Relaxed structures: Pm-3m ScF3(110) on C2/c Nb2O5(001)

4 cells of ScF3(110) on 3 of Nb2O5(001), with [1-11] along [1-10]; the film is strained by +4.6% and −3.0% in the plane and −1.4% along its normal. The learned potential PET-MAD placed the film on the substrate, for up to three pairs of terminations. DFT then relaxed up to 6 Å on each side of the interface, with the rest of the substrate held and the rest of the film rigid, and the same atoms of each slab alone.

The interface (84 F, 42 Nb, 105 O and 28 Sc atoms), relaxed in r2SCAN+rVV10:
259
Lattice="2.434 6.385 0 -12.1701 6.385 0 0 0 53.76" pbc="T T F"
O -0.197 0.32 7.426
O -7.499 6.705 7.426
O -2.631 6.705 7.426
O -2.589 1.423 8.373
O -9.891 7.808 8.373
O -5.023 7.808 8.373
O -4.031 4.542 8.58
O 0.837 4.542 8.58
O -6.465 10.927 8.58
Nb -8.433 6.458 8.822
Nb -3.565 6.458 8.822
Nb 1.303 6.458 8.822
Nb -3.646 2.748 9.17
Nb -10.948 9.133 9.17
Nb -6.08 9.132 9.17
O -0.355 1.913 9.727
O -7.657 8.298 9.727
O -2.789 8.298 9.727
O -6.996 5.799 10.131
O -2.128 5.799 10.131
O -9.43 12.184 10.131
O -2.739 3 10.671
O -10.041 9.385 10.671
O -5.173 9.385 10.671
O -9.417 6.787 11.08
O -4.549 6.787 11.08
O 0.319 6.787 11.08
O -5.369 3.965 11.663
O -0.501 3.965 11.663
Nb -10.921 5.736 11.691
Nb -6.052 5.736 11.691
Nb -1.184 5.736 11.691
O -7.803 10.35 11.663
Nb -1.184 2.138 11.758
Nb -8.486 8.523 11.758
Nb -3.618 8.523 11.758
O 0.351 1.166 12.387
O -6.951 7.551 12.387
O -2.083 7.551 12.387
O -7.583 5.054 12.895
O -2.715 5.054 12.895
O -10.017 11.439 12.895
O -2.158 2.166 13.255
O -9.46 8.551 13.255
O -4.592 8.551 13.255
O -10.088 6.043 13.765
O -5.22 6.043 13.765
O -0.352 6.043 13.765
O -4.382 3.24 14.418
O 0.486 3.24 14.418
Nb -8.561 5.024 14.414
Nb -3.693 5.024 14.414
Nb 1.175 5.024 14.414
Nb -10.995 7.841 14.421
Nb -6.127 7.841 14.421
Nb -1.259 7.841 14.421
O -6.816 9.625 14.418
O -0.352 0.438 15.07
O -7.654 6.823 15.07
O -2.786 6.823 15.07
O -7.026 4.315 15.58
O -2.158 4.315 15.58
O -9.46 10.7 15.58
O -2.71 1.446 15.932
O -10.012 7.831 15.932
O -5.144 7.831 15.932
O -9.384 5.323 16.443
O -4.516 5.323 16.443
O 0.352 5.323 16.443
Nb -1.175 0.736 17.099
O -0.486 2.52 17.095
Nb -6.043 4.304 17.091
Nb -1.175 4.304 17.091
Nb -8.477 7.121 17.099
Nb -3.609 7.121 17.099
O -7.788 8.905 17.095
O -2.92 8.905 17.095
Nb -8.477 10.689 17.091
O -6.95 6.103 17.747
O -2.082 6.103 17.747
O -9.384 12.488 17.747
O -2.71 3.595 18.257
O -10.012 9.98 18.257
O -5.144 9.98 18.257
O -9.46 7.111 18.61
O -4.592 7.111 18.61
O 0.276 7.111 18.61
O -5.22 4.603 19.12
O -0.352 4.603 19.12
O -7.654 10.988 19.12
O 0.486 1.8 19.772
Nb -3.693 3.584 19.768
Nb 1.175 3.584 19.768
Nb -10.995 6.401 19.776
Nb -6.127 6.401 19.776
Nb -1.259 6.401 19.776
O -6.816 8.185 19.772
O -1.948 8.185 19.772
Nb -6.127 9.969 19.768
O -7.654 5.382 20.424
O -2.786 5.383 20.424
O -10.088 11.768 20.424
O -4.568 9.248 20.918
O -9.481 9.25 20.944
O -2.166 2.875 20.953
O -10.023 6.371 21.286
O -5.152 6.397 21.294
O -0.263 6.403 21.284
O -4.515 3.887 21.817
O 0.348 3.896 21.785
O -6.962 10.247 21.792
Nb 1.298 5.729 22.41
O -7.803 7.445 22.431
Nb -3.624 9.262 22.441
O -0.465 1.103 22.45
Nb -1.164 2.919 22.451
Nb -8.475 5.649 22.478
Nb -3.647 5.693 22.491
O -2.927 7.478 22.497
Nb -8.488 9.218 22.451
O -6.965 4.655 23.108
O -2.075 4.685 23.09
O -9.398 11.04 23.079
O -5.124 8.559 23.59
O -2.683 2.121 23.655
O -10.017 8.456 23.666
O -4.585 5.646 24.01
O -9.475 5.665 23.987
O 0.325 5.726 23.956
O -0.327 3.16 24.442
O -7.63 9.538 24.412
O -5.191 3.204 24.613
Nb -1.18 5.139 25.107
O -6.8 6.754 25.079
Nb -6.137 8.553 25.088
Nb -8.604 11.357 25.109
Nb -3.609 2.332 25.158
Nb -10.993 8.658 25.164
Nb -6.146 4.967 25.31
O -11.691 6.708 25.306
O -1.851 6.902 25.324
O -2.611 3.961 25.727
O -10.054 10.245 25.662
O -5.222 10.27 25.916
F -4.484 7.742 26.117
O -0.338 4.885 26.645
F -9.801 7.771 26.618
O -7.744 11.357 26.746
O -5.212 5.279 26.773
F -2.746 1.892 26.932
F -7.103 8.683 26.873
F -0.036 2.183 27.15
Sc -1.575 3.611 27.746
Sc -10.888 6.638 27.946
Sc -4.086 6.847 27.893
F -2.702 5.342 27.986
Sc -6.364 10.215 27.996
F -5.132 8.574 28.428
F -7.228 4.726 28.838
F -2.606 7.8 28.91
F -9.641 5.541 29.03
F 2.073 6.059 28.951
F -0.269 4.193 29.221
F -10.293 8.013 29.215
F -7.694 9.392 29.235
F -2.71 2.985 29.276
F -5.018 6.136 29.425
Sc 0.865 5.26 30.506
F -7.648 6.904 30.539
F -0.362 6.851 30.466
Sc -1.566 8.481 30.529
F -5.266 3.651 30.59
Sc -6.423 5.299 30.582
Sc -8.874 8.503 30.579
F -9.984 10.175 30.675
F -2.786 2.898 31.946
F -7.654 4.494 31.946
F -0.352 4.494 31.946
F -5.22 6.09 31.946
F 2.082 6.09 31.946
F -10.088 7.686 31.946
F -2.786 7.686 31.946
F -7.654 9.283 31.946
F -0.352 2.1 33.351
Sc -1.569 3.696 33.351
F -10.089 5.292 33.351
F -2.786 5.292 33.351
Sc -11.305 6.888 33.351
Sc -4.003 6.888 33.351
F -5.22 8.485 33.351
Sc -6.438 10.081 33.351
F -2.786 2.898 34.756
F -7.654 4.494 34.756
F -0.352 4.494 34.756
F -5.22 6.09 34.756
F 2.082 6.09 34.756
F -10.088 7.686 34.756
F -2.786 7.686 34.756
F -7.654 9.283 34.756
Sc -4.003 2.1 36.161
F -5.22 3.696 36.161
Sc -6.437 5.292 36.161
Sc 0.865 5.292 36.161
F -7.654 6.888 36.161
F -0.352 6.888 36.161
Sc -8.871 8.485 36.161
F -10.088 10.081 36.161
F -2.786 2.898 37.567
F -7.654 4.494 37.567
F -0.352 4.494 37.567
F -5.22 6.09 37.567
F 2.082 6.09 37.567
F -10.088 7.686 37.567
F -2.786 7.686 37.567
F -7.654 9.283 37.567
F -0.352 2.1 38.972
Sc -1.569 3.696 38.972
F -10.089 5.292 38.972
F -2.786 5.292 38.972
Sc -11.305 6.888 38.972
Sc -4.003 6.888 38.972
F -5.22 8.485 38.972
Sc -6.438 10.081 38.972
F -2.786 2.898 40.377
F -7.654 4.494 40.377
F -0.352 4.494 40.377
F -5.22 6.09 40.377
F 2.082 6.09 40.377
F -10.088 7.686 40.377
F -2.786 7.686 40.377
F -7.654 9.283 40.377
F -5.22 3.698 41.718
F -7.654 6.891 41.718
F -0.352 6.891 41.718
F -10.088 10.083 41.718
Sc -4.005 2.101 41.767
Sc -6.439 5.293 41.767
Sc 0.863 5.293 41.767
Sc -8.873 8.486 41.767
F -7.579 4.573 43.248
F -0.277 4.573 43.248
F -10.013 7.766 43.248
F -2.711 7.766 43.248
F -2.884 2.787 43.275
F -5.318 5.98 43.275
F 1.984 5.98 43.275
F -7.752 9.172 43.275
F -0.365 2.087 44.314
F -2.799 5.279 44.314
F -5.233 8.472 44.314
F -7.667 11.664 44.314
Sc -1.57 3.691 44.479
Sc -11.306 6.884 44.479
Sc -4.004 6.884 44.479
Sc -6.438 10.076 44.479
F -1.522 3.722 46.304
F -11.258 6.915 46.304
F -3.956 6.915 46.304
F -6.39 10.107 46.304

The strained slab of Pm-3m ScF3(110) alone (84 F and 28 Sc atoms), relaxed in r2SCAN+rVV10:
112
Lattice="2.434 6.385 0 -12.1701 6.385 0 0 0 33.6" pbc="T T F"
F -1.518 3.499 6.671
F -11.449 7.023 6.668
F -4.149 7.024 6.672
F -6.376 9.871 6.673
Sc -1.555 3.688 8.475
F -10.077 5.297 8.493
F -2.774 5.3 8.502
Sc -11.307 6.902 8.473
Sc -4.007 6.903 8.477
Sc -6.424 10.07 8.476
F -0.324 2.119 8.855
F -5.199 8.498 8.867
F -2.893 2.876 9.716
F -7.595 4.68 9.672
F -0.289 4.681 9.669
F -5.25 5.93 9.701
F 2.054 5.937 9.704
F -9.935 7.719 9.684
F -2.634 7.728 9.681
F -7.769 9.266 9.715
Sc -3.999 2.098 11.191
F -5.262 3.661 11.241
Sc -6.434 5.29 11.186
Sc 0.869 5.291 11.185
F -7.608 6.918 11.248
F -0.31 6.916 11.249
Sc -8.867 8.482 11.191
F -10.131 10.045 11.238
F -2.782 2.895 12.579
F -7.65 4.492 12.579
F -0.348 4.492 12.579
F -5.216 6.088 12.579
F 2.086 6.088 12.579
F -10.084 7.684 12.579
F -2.782 7.684 12.579
F -7.65 9.28 12.579
F -0.348 2.097 13.984
Sc -1.565 3.693 13.984
F -2.782 5.29 13.984
Sc -11.301 6.886 13.984
Sc -3.999 6.886 13.984
F -5.216 8.482 13.984
Sc -6.433 10.078 13.984
F -7.65 11.675 13.984
F -2.782 2.895 15.39
F -7.65 4.492 15.39
F -0.348 4.492 15.39
F -5.216 6.088 15.39
F 2.086 6.088 15.39
F -10.084 7.684 15.39
F -2.782 7.684 15.39
F -7.65 9.28 15.39
F -5.216 3.693 16.795
Sc -6.433 5.29 16.795
Sc 0.869 5.29 16.795
F -7.65 6.886 16.795
F -0.348 6.886 16.795
Sc -8.867 8.482 16.795
Sc -1.565 8.482 16.795
F -10.084 10.078 16.795
F -2.782 2.895 18.2
F -7.65 4.492 18.2
F -0.348 4.492 18.2
F -5.216 6.088 18.2
F 2.086 6.088 18.2
F -10.084 7.684 18.2
F -2.782 7.684 18.2
F -7.65 9.28 18.2
F -0.348 2.097 19.605
Sc -1.565 3.693 19.605
F -2.782 5.29 19.605
Sc -11.301 6.886 19.605
Sc -3.999 6.886 19.605
F -5.216 8.482 19.605
Sc -6.433 10.078 19.605
F -7.65 11.675 19.605
F -2.782 2.895 21.011
F -7.65 4.492 21.011
F -0.348 4.492 21.011
F -5.216 6.088 21.011
F 2.086 6.088 21.011
F -10.084 7.684 21.011
F -2.782 7.684 21.011
F -7.65 9.28 21.011
Sc -4.001 2.098 22.401
F -5.215 3.696 22.351
Sc -6.435 5.291 22.401
Sc 0.868 5.291 22.401
F -7.65 6.888 22.351
F -0.347 6.888 22.351
Sc -8.869 8.483 22.401
F -10.084 10.081 22.351
F -2.88 2.785 23.908
F -7.575 4.571 23.881
F -0.273 4.571 23.881
F -5.314 5.977 23.908
F 1.988 5.977 23.908
F -10.009 7.763 23.881
F -2.707 7.763 23.881
F -7.748 9.17 23.908
F -0.361 2.084 24.947
F -2.795 5.277 24.947
F -5.229 8.469 24.947
F -7.663 11.662 24.947
Sc -1.566 3.689 25.112
Sc -11.302 6.881 25.112
Sc -4 6.881 25.112
Sc -6.434 10.074 25.112
F -1.518 3.72 26.937
F -11.254 6.912 26.937
F -3.952 6.912 26.937
F -6.386 10.105 26.937
